Relaxed crystal structures

ThCu4Au (F-43m), relaxed in PBEsol:
{"group": "F-43m", "cell": {"a": 7.153}, "sites": [["Th", "4a", 0, 0, 0], ["Cu", "16e", 0.6235, 0.6235, 0.6235], ["Au", "4c", 0.25, 0.25, 0.25]]}

HfCu4Au (F-43m), relaxed in r2SCAN:
{"group": "F-43m", "cell": {"a": 6.889}, "sites": [["Hf", "4a", 0, 0, 0], ["Cu", "16e", 0.6248, 0.6248, 0.6248], ["Au", "4c", 0.25, 0.25, 0.25]]}

Pd5Cu2Au5 (C2/m), relaxed in r2SCAN:
{"group": "C2/m", "cell": {"a": 12.029, "b": 3.956, "c": 8.776, "beta": 117.46}, "sites": [["Pd", "2a", 0, 0, 0], ["Pd", "4i", 0.0912, 0, 0.7647], ["Pd", "4i", 0.1673, 0, 0.5002], ["Cu", "4i", 0.3344, 0, 0.0012], ["Au", "2d", 0, 0.5, 0.5], ["Au", "4i", 0.2484, 0, 0.2348], ["Au", "4i", 0.4201, 0, 0.7565]]}

Cu2Au5In (P4/mmm), relaxed in r2SCAN:
{"group": "P4/mmm", "cell": {"a": 4.218, "c": 7.397}, "sites": [["Cu", "1a", 0, 0, 0], ["Cu", "1c", 0.5, 0.5, 0], ["Au", "4i", 0, 0.5, 0.2204], ["Au", "1d", 0.5, 0.5, 0.5], ["In", "1b", 0, 0, 0.5]]}
